Relaxed structures from a DFT study of an N dangling bond (backed by three Ga) near the interface of SiO2 on the polar faces of Al0.25Ga0.75N

They can include metastable forms and reference structures, such as a clean host or a free molecule. Learned potentials proposed many of the starting structures, and made any amorphous part.

A periodic cell (Al40Ga118H11N150O146Si66, net moment 1 μB), relaxed in HSE06:
531
Lattice="11.0371 11.4701 0 -11.9201 11.4701 0 0.8757 -0.6175 24.9292" pbc="T T T"
N -2.983 7.175 0.493
N -9.178 8.836 0.462
N 2.302 8.835 0.455
N -3.426 18.645 0.495
N -6.853 11.046 0.604
N 4.624 11.06 0.598
N -2.081 4.154 0.693
N 3.297 5.709 0.712
N 0.163 6.44 0.712
N -6.053 7.928 0.698
N 5.421 7.929 0.696
N -2.515 15.626 0.696
N 2.852 17.183 0.73
N -0.28 17.914 0.72
N -0.722 9.561 0.849
N -5.68 16.367 0.752
N 5.797 16.359 0.753
N -1.114 1.131 0.943
N 1.022 3.385 0.852
N -3.696 10.319 0.851
N 7.782 10.316 0.858
N -10.062 11.867 0.901
N 1.442 11.881 0.875
N -1.546 12.602 0.937
N -4.685 13.362 0.869
N 6.779 13.371 0.88
N 0.594 14.861 0.859
N -1.165 21.028 0.854
N 3.691 14.161 0.961
N -7.799 14.137 1.115
Ga -1.183 7.71 1.236
Ga -7.384 9.287 1.23
Ga 4.094 9.297 1.223
Ga -1.628 19.179 1.241
Ga -0.331 4.696 1.343
Ga -3.452 5.406 1.255
Ga 1.923 7.03 1.267
Ga -4.257 8.509 1.312
Ga 7.219 8.506 1.311
Al -10.431 10.051 1.302
Al 1.054 10.062 1.284
Ga -8.187 12.283 1.3
Ga 3.304 12.314 1.321
Ga -0.764 16.167 1.347
Ga -3.889 16.877 1.256
Ga 1.48 18.499 1.277
Ga -2.472 2.391 1.415
Ga 2.767 3.981 1.406
Al 5.016 6.17 1.38
Al -1.992 10.853 1.437
Al 9.485 10.851 1.443
Ga -5.127 11.549 1.361
Ga 6.351 11.55 1.359
Ga -2.903 13.861 1.413
Ga 2.346 15.44 1.434
Al 4.578 17.639 1.382
Al 0.582 1.65 1.477
Al 0.153 13.121 1.463
Ga -5.994 14.633 1.471
Ga 5.465 14.638 1.508
N -3.445 5.45 3.244
N -1.205 7.719 3.214
N -7.372 9.221 3.229
N 4.106 9.226 3.223
N 1.102 9.981 3.202
N -3.885 16.92 3.243
N -1.648 19.188 3.219
N 0.658 21.445 3.215
N 0.622 1.643 3.335
N -0.312 4.691 3.287
N 5.004 6.218 3.278
N 1.972 7.013 3.253
N -4.319 8.483 3.26
N 7.158 8.482 3.26
N -2.034 10.793 3.31
N 9.443 10.792 3.316
N -5.146 11.556 3.307
N 6.332 11.557 3.308
N -8.197 12.312 3.291
N 3.285 12.324 3.292
N 0.186 13.113 3.325
N -0.751 16.16 3.291
N 4.564 17.687 3.283
N 1.53 18.481 3.263
N 2.801 4 3.353
N -2.945 13.875 3.354
N 8.529 13.875 3.357
N -6.007 14.674 3.399
N 5.466 14.675 3.419
N 2.366 15.467 3.367
Ga 1.027 3.438 3.946
Ga -2.09 4.21 3.926
Al 3.261 5.75 3.905
Ga 0.164 6.481 3.873
Ga -2.965 7.221 3.894
Al -6.054 7.985 3.869
Al 5.422 7.987 3.865
Al 2.384 8.758 3.881
Ga -0.696 9.5 3.86
Ga -3.818 10.272 3.916
Ga 7.658 10.271 3.916
Ga -6.904 11.015 3.921
Ga 4.573 11.019 3.92
Ga -9.974 11.794 3.879
Ga 1.509 11.796 3.876
Ga -1.596 12.592 3.927
Ga 9.877 12.592 3.932
Ga -7.798 14.122 3.927
Ga 3.679 14.124 3.95
Ga 0.588 14.906 3.948
Ga -2.53 15.68 3.925
Al -5.602 16.444 3.913
Al 5.878 16.445 3.923
Al 2.82 17.218 3.913
Ga -0.278 17.951 3.878
Ga -3.409 18.69 3.896
Al 1.943 20.224 3.89
Ga -1.141 20.967 3.867
Ga -4.711 13.342 3.965
Ga 6.766 13.342 3.971
N 3.232 5.755 5.807
N 0.186 6.452 5.847
N -2.956 7.246 5.846
N -6.063 8.025 5.779
N 5.414 8.025 5.776
N 2.403 8.738 5.808
N -0.704 9.512 5.808
N -9.984 11.808 5.824
N 1.496 11.809 5.822
N -5.596 16.442 5.81
N 5.883 16.444 5.818
N 2.791 17.226 5.815
N -3.399 18.715 5.848
N 1.963 20.207 5.815
N -1.147 20.981 5.814
N 0.994 3.445 5.875
N -2.039 4.215 5.872
N -3.856 10.308 5.872
N 7.621 10.307 5.873
N -6.881 11.006 5.885
N 4.597 11.007 5.885
N -1.602 12.581 5.862
N 9.875 12.582 5.866
N -4.73 13.309 5.9
N 6.748 13.309 5.905
N -7.807 14.119 5.873
N 3.672 14.119 5.888
N 0.553 14.914 5.878
N -2.48 15.684 5.871
N -0.256 17.922 5.852
Ga 2.781 3.957 6.447
Al -0.296 4.697 6.449
Al 1.927 6.981 6.417
Al -7.335 9.253 6.449
Al 4.142 9.252 6.446
Ga 1.055 10.03 6.448
Ga -2.048 10.78 6.443
Ga 9.429 10.78 6.445
Al 1.486 18.451 6.422
Ga 0.615 1.622 6.466
Ga -3.4 5.465 6.515
Ga 5.011 6.246 6.494
Ga -1.176 7.743 6.454
Ga -4.304 8.507 6.494
Ga 7.173 8.506 6.493
Al -5.155 11.556 6.479
Al 6.323 11.556 6.481
Ga -8.221 12.312 6.47
Ga 3.256 12.31 6.476
Ga 0.174 13.091 6.466
Ga -2.94 13.867 6.451
Ga 8.539 13.868 6.454
Ga -6.027 14.656 6.48
Ga 5.454 14.658 6.487
Ga 2.338 15.429 6.454
Al -0.738 16.166 6.45
Ga -3.843 16.932 6.511
Ga 4.57 17.718 6.5
Ga -1.619 19.212 6.457
Ga 0.613 21.5 6.452
N -0.296 4.667 8.332
N 1.93 6.96 8.32
N -0.738 16.137 8.333
N 1.488 18.431 8.326
N 0.647 1.578 8.409
N 2.811 3.918 8.383
N -1.204 7.77 8.401
N -7.3 9.23 8.362
N 4.178 9.23 8.359
N 1.065 10.092 8.414
N -2.041 10.766 8.378
N 9.436 10.767 8.38
N -5.16 11.577 8.374
N 6.317 11.577 8.376
N -8.248 12.355 8.427
N 3.23 12.354 8.431
N 0.206 13.047 8.409
N -2.944 13.854 8.369
N 8.534 13.855 8.372
N -6.056 14.698 8.435
N 5.423 14.699 8.44
N 2.368 15.389 8.388
N -1.646 19.239 8.402
N 0.623 21.562 8.417
N -3.444 5.444 8.466
N 5.061 6.245 8.489
N -4.345 8.481 8.458
N 7.132 8.481 8.457
N -3.887 16.913 8.463
N 4.619 17.716 8.494
Ga 0.117 6.462 8.93
Ga 2.382 8.76 8.906
Al -7.804 14.147 8.933
Al 3.675 14.146 8.935
Ga -0.325 17.932 8.932
Ga 1.941 20.231 8.911
Ga 1.032 3.391 9.027
Ga -2.064 4.165 9.012
Ga 3.278 5.682 9.022
Ga -3.822 10.282 8.996
Ga 7.656 10.282 8.995
Ga -6.917 11.04 9.016
Ga 4.561 11.039 9.017
Al -9.966 11.84 9.032
Al 1.512 11.838 9.035
Ga -1.613 12.571 8.963
Ga 9.866 12.572 8.964
Ga -4.714 13.379 9.014
Ga 6.765 13.379 9.017
Ga 0.59 14.86 9.029
Ga -2.506 15.635 9.01
Ga 2.836 17.153 9.027
Ga -2.966 7.24 9.1
Al -6.056 8.008 9.148
Al 5.422 8.005 9.145
Ga -0.704 9.536 9.066
Al -5.601 16.421 9.13
Al 5.878 16.422 9.133
Ga -3.409 18.708 9.098
Ga -1.148 21.006 9.065
N 2.358 8.688 10.842
N -7.835 14.193 10.771
N 3.644 14.193 10.773
N -2.045 4.105 10.922
N 0.154 6.487 10.852
N -3.786 10.291 10.913
N 7.692 10.291 10.911
N -1.622 12.585 10.865
N 9.856 12.586 10.866
N -2.488 15.575 10.92
N -0.287 17.957 10.854
N 1.916 20.16 10.85
N 0.991 3.309 10.972
N 3.204 5.722 11.006
N -2.946 7.242 11.041
N -6.948 11.021 11.005
N 4.529 11.019 11.007
N -9.933 11.856 10.984
N 1.546 11.854 10.986
N -4.666 13.384 10.962
N 6.813 13.384 10.964
N 0.549 14.778 10.973
N 2.761 17.193 11.01
N -3.388 18.711 11.037
N -6.136 8.079 11.138
N 5.342 8.076 11.137
N -0.655 9.578 11.065
N -5.607 16.401 11.092
N 5.872 16.401 11.095
N -1.1 21.048 11.063
Al 1.875 6.952 11.159
Al 1.433 18.423 11.164
Al 0.545 1.54 11.542
Ga -0.282 4.673 11.513
Ga -10.312 10.05 11.535
Ga 1.171 10.046 11.546
Ga -2.048 10.832 11.531
Ga 9.429 10.833 11.531
Ga -5.128 11.583 11.512
Ga 6.35 11.583 11.511
Ga -8.124 12.464 11.47
Ga 3.354 12.463 11.472
Al 0.103 13.008 11.542
Al -2.899 13.838 11.539
Al 8.58 13.839 11.541
Ga -0.724 16.142 11.513
Ga 2.747 3.891 11.642
Ga -6.099 14.551 11.573
Ga 5.379 14.55 11.573
Ga 2.305 15.36 11.642
Ga -3.317 5.406 11.659
Ga -1.147 7.737 11.728
Ga -4.261 8.543 11.68
Ga 7.217 8.542 11.675
Al -7.536 9.334 11.66
Al 3.94 9.331 11.652
Ga -3.759 16.876 11.657
Ga -1.591 19.206 11.728
Ga 4.971 6.215 11.795
Ga 4.531 17.688 11.795
O -6.832 13.479 13.033
O 4.647 13.473 13.032
O -8.747 9.717 13.117
O 2.703 9.709 13.107
O 0.236 0.948 13.156
H 2.8 3.786 13.166
O -0.095 5.151 13.247
H -0.936 7.852 13.247
O -0.209 12.414 13.156
O -2.603 13.607 13.229
O 8.878 13.607 13.231
H 2.359 15.25 13.166
O -0.535 16.617 13.247
H -1.38 19.322 13.246
O -4.992 11.396 13.281
O 6.495 11.398 13.279
O -2.779 5.254 13.374
O -3.955 8.923 13.447
O 7.531 8.921 13.44
O -3.22 16.729 13.371
O 4.973 6.051 13.624
O 4.535 17.533 13.622
O -2.401 11.046 13.712
O 9.084 11.046 13.711
Si -1.622 12.553 13.936
Si 9.861 12.555 13.937
Si -3.983 10.415 14.031
Si 7.502 10.412 14.025
Si -1.391 5.239 14.183
Si -1.833 16.709 14.182
Si 4.775 13.748 14.642
Si -6.702 13.754 14.643
O 3.288 7.694 14.674
Si -8.454 9.277 14.703
Si 3.014 9.273 14.691
O 2.84 19.166 14.684
O -5.528 14.894 14.786
O 5.944 14.892 14.787
O 4.388 10.057 14.935
Si 4.15 6.351 14.976
O -7.079 10.047 14.975
Si 3.707 17.823 14.972
O 3.299 14.178 15.148
O -1.298 4.003 15.215
O -1.385 6.549 15.171
O -8.176 14.186 15.151
O -1.746 15.471 15.213
O 2.57 16.688 15.236
O -1.821 18.018 15.171
O 3.011 5.221 15.257
O -0.838 1.46 15.469
O 6.93 10.478 15.548
O -1.284 12.928 15.469
O -4.544 10.491 15.558
O -6.293 12.497 15.555
O 5.187 12.492 15.555
O 1.172 3.227 15.693
O 0.725 14.696 15.677
Si 2.703 3.741 15.836
O 1.877 9.544 15.81
O -9.596 9.559 15.815
Si 2.256 15.211 15.818
O -3.718 5.58 15.902
Si -6.084 10.937 15.88
Si 5.389 10.925 15.856
O -4.153 17.05 15.903
Si -0.396 2.948 16.001
Si -0.84 14.417 15.996
Si -4.782 15.538 16.079
Si 6.691 15.537 16.079
O -6.416 6.554 16.337
O 5.066 6.558 16.339
Si -2.525 6.659 16.293
Si -2.96 18.13 16.292
O -2.834 8.254 16.535
O 8.652 8.255 16.531
O -0.557 9.648 16.664
O -3.764 14.472 16.742
O 7.713 14.474 16.737
O -0.995 21.129 16.659
Si 0.974 9.386 17.163
O -5.969 15.727 17.168
O 5.506 15.724 17.17
Si 0.534 20.874 17.166
O 2.987 3.774 17.405
Si -2.003 9.381 17.367
Si 9.48 9.386 17.36
O -6.542 10.627 17.39
O 4.926 10.582 17.357
O 2.536 15.256 17.387
O -0.841 3.044 17.567
O 8.61 10.729 17.64
O -1.279 14.515 17.563
Si 5.606 5.752 17.674
O -2.004 6.167 17.745
O -2.868 10.726 17.654
Si 5.16 17.221 17.673
O -2.439 17.639 17.745
O 1.086 7.931 17.917
O 0.645 19.418 17.918
Si -2.393 2.957 18.073
Si -2.83 14.427 18.075
O 1.45 10.53 18.229
O -10.035 10.55 18.235
O -4.55 6.267 18.501
O 6.935 6.268 18.5
O 4.403 5.624 18.734
Si 2.692 16.077 18.745
O 3.952 17.098 18.729
Si 3.145 4.598 18.762
Si -3.038 5.767 18.925
O -1.595 8.9 18.862
Si 4.952 11.014 18.913
O -3.016 13.051 18.876
O 8.454 13.051 18.871
Si -3.474 17.239 18.925
O -2.033 20.38 18.857
O 1.844 5.535 18.98
Si -6.514 11.032 18.953
Si -3.423 11.504 18.986
Si 8.044 11.504 18.969
O 1.39 17.012 18.967
O -2.88 4.155 19.064
O 4.062 12.358 19.118
O -3.315 15.627 19.065
O -4.988 11.399 19.24
O 6.474 11.402 19.197
O -7.39 12.377 19.199
Si 1.395 7.059 19.277
Si 0.955 18.538 19.272
O 3.406 3.43 19.834
O -7.004 9.733 19.814
O 4.467 9.725 19.79
Si -10.218 11.094 19.766
Si 1.265 11.09 19.752
O 2.954 14.897 19.805
O 2.126 1.166 19.997
O 2.619 7.809 20.014
O 1.674 12.64 19.957
O 2.194 19.271 20
Si -8.32 13.329 20.142
Si 3.154 13.321 20.073
Si -1.5 9.831 20.194
Si 9.971 9.841 20.189
O -0.261 10.853 20.179
O 11.207 10.867 20.184
O -2.558 6.485 20.285
O 0.112 6.879 20.273
O -2.781 10.788 20.29
O 8.68 10.787 20.276
O -2.993 17.958 20.283
O -0.324 18.368 20.277
Si -8.193 9.093 20.717
Si 3.285 9.102 20.715
O -9.328 10.237 20.801
O 2.167 10.263 20.801
Si -1.28 7.115 21.055
Si -1.72 18.596 21.055
O -1.411 8.707 21.329
O -1.864 20.187 21.326
O 3.905 13.362 21.498
O -7.614 13.388 21.591
O 5.355 11.221 22.104
O -7.83 8.631 22.236
O 3.647 8.658 22.24
O -6.216 11.259 22.196
O -1.377 6.456 22.565
Si 4.806 12.634 22.599
O -1.816 17.935 22.564
Si -6.7 12.695 22.713
O 5.375 4.233 23.196
O -5.325 8.639 23.175
O 6.153 8.641 23.178
O 4.916 15.675 23.237
O 0.003 4.282 23.301
O 2.767 4.703 23.343
O 1.572 7.309 23.257
O -0.434 15.764 23.304
O 1.115 18.806 23.276
O -1.267 1.919 23.391
O -2.696 4.101 23.395
O -4.074 6.259 23.407
O 7.4 6.261 23.405
O -5.459 13.439 23.44
O -1.705 13.402 23.389
O 5.994 13.418 23.379
O -3.128 15.597 23.408
O 2.321 16.192 23.351
O 1.549 0.872 23.525
Ga -5.46 10.374 23.55
Ga 6.028 10.379 23.538
O 1.111 12.341 23.518
O 4.675 6.626 23.559
O -2.737 8.329 23.575
O 8.738 8.326 23.582
Si 2.715 8.376 23.556
O 10.343 10.343 23.649
O -1.142 10.353 23.641
O -3.716 10.901 23.577
O 7.772 10.905 23.592
O 4.244 18.088 23.564
Si 2.278 19.856 23.561
Ga 1.205 5.568 23.686
Si -2.517 6.745 23.681
O -9.399 9.892 23.672
O 2.025 9.86 23.685
O 3.688 12.13 23.739
Ga -4.899 15.21 23.737
Ga 6.578 15.19 23.731
Ga 0.759 17.057 23.693
Si -2.96 18.209 23.681
Si -1.267 3.462 23.806
Si 4.217 5.082 23.837
Si 6.153 7.239 23.85
Si -1.703 14.944 23.809
Ga -0.198 0.589 23.891
Si -5.32 7.238 23.851
Ga -0.637 12.067 23.885
O -7.802 12.233 23.884
Si 3.77 16.554 23.858
Si 8.87 9.849 24.019
Si -2.612 9.854 24.011
Si 2.284 11.412 24.046
Si -9.195 11.437 24.08
H 1.917 2.737 24.758
H 0.1 9.042 24.76
H -3.847 12.713 24.775
H 7.618 12.724 24.785
H 1.497 14.225 24.765
H -0.342 20.508 24.764
H 4.661 13.579 24.878
